Relaxed structures from a DFT study of HCOOH adsorbed on TiN(111), with a full layer of O in the places of the next N

They can include metastable forms and reference structures, such as a clean host or a free molecule. Learned potentials proposed many of the starting structures, and made any amorphous part.

A slab (N36O24Ti48), relaxed in vdW-DF2 with the first 48 atoms held:
108
Lattice="10.6041 0 0 -5.3021 9.1834 0 0 0 26.6448" pbc="T T F"
O 1.768 0 5.124
O 7.069 0 5.124
O -0.883 1.531 5.124
O 4.418 1.531 5.124
O 1.768 3.061 5.124
O 7.069 3.061 5.124
O -0.883 4.592 5.124
O 4.418 4.592 5.124
O -3.535 6.122 5.124
O 1.768 6.122 5.124
O -0.883 7.653 5.124
O 4.418 7.653 5.124
Ti 3.534 0 6.098
Ti 8.837 0 6.098
Ti 0.883 1.531 6.098
Ti 6.186 1.531 6.098
Ti -1.768 3.061 6.098
Ti 3.534 3.061 6.098
Ti 0.883 4.592 6.098
Ti 6.186 4.592 6.098
Ti -1.768 6.122 6.098
Ti 3.534 6.122 6.098
Ti -4.418 7.653 6.098
Ti 0.883 7.653 6.098
N 0 0 7.348
N 5.302 0 7.348
N 2.651 1.531 7.348
N 7.953 1.531 7.348
N 0 3.061 7.348
N 5.302 3.061 7.348
N -2.651 4.592 7.348
N 2.651 4.592 7.348
N 0 6.122 7.348
N 5.302 6.122 7.348
N -2.651 7.653 7.348
N 2.651 7.653 7.348
Ti 1.768 0 8.597
Ti 7.069 0 8.597
Ti -0.883 1.531 8.597
Ti 4.418 1.531 8.597
Ti 1.768 3.061 8.597
Ti 7.069 3.061 8.597
Ti -0.883 4.592 8.597
Ti 4.418 4.592 8.597
Ti -3.535 6.122 8.597
Ti 1.768 6.122 8.597
Ti -0.883 7.653 8.597
Ti 4.418 7.653 8.597
N 0.884 1.532 9.836
N 6.173 1.532 9.827
N -1.76 6.113 9.827
N 3.542 6.135 9.826
N 3.532 0.004 9.85
N 8.841 0.003 9.851
N -1.763 3.061 9.85
N 3.531 3.059 9.851
N 0.883 4.588 9.851
N 6.187 4.593 9.858
N -4.418 7.658 9.851
N 0.884 7.654 9.857
Ti 5.296 0.034 11.097
Ti 7.897 1.531 11.057
Ti 5.292 3.032 11.09
Ti -2.619 4.603 11.097
Ti 2.682 4.645 11.058
Ti -0.021 6.099 11.09
Ti 5.28 6.148 11.09
Ti -2.623 7.605 11.057
Ti 2.684 7.647 11.09
Ti 0.036 0.063 11.153
Ti 2.584 1.534 11.15
Ti 0.036 3.005 11.15
N 7.062 0.011 12.348
N 4.425 1.532 12.35
N 9.668 1.533 12.306
N 1.795 3.109 12.306
N -0.886 4.599 12.35
N 4.413 4.606 12.346
N -3.521 6.122 12.348
N 1.782 6.125 12.346
N 4.417 7.651 12.349
N -3.507 9.139 12.306
N 7.061 3.051 12.351
N -0.888 7.641 12.351
Ti 3.49 0.022 13.527
Ti 8.872 0.039 13.526
Ti -1.726 3.033 13.527
Ti 3.489 3.052 13.525
Ti 0.898 4.548 13.525
Ti -4.403 7.703 13.526
Ti 6.197 4.601 13.616
Ti 0.886 7.667 13.616
Ti 6.2 1.546 13.793
Ti -1.762 6.142 13.793
Ti 3.531 6.117 13.795
O 5.323 0.009 14.556
O 7.944 1.531 14.578
O 5.32 3.059 14.558
O -2.653 4.614 14.556
O 2.658 4.603 14.577
O -0.011 6.137 14.558
O 5.287 6.11 14.558
O -2.646 7.645 14.578
O 2.648 7.634 14.558
O 2.687 1.533 14.729
O -0.016 3.094 14.729
O 5.287 9.157 14.727
Ti 0.885 1.534 15.144
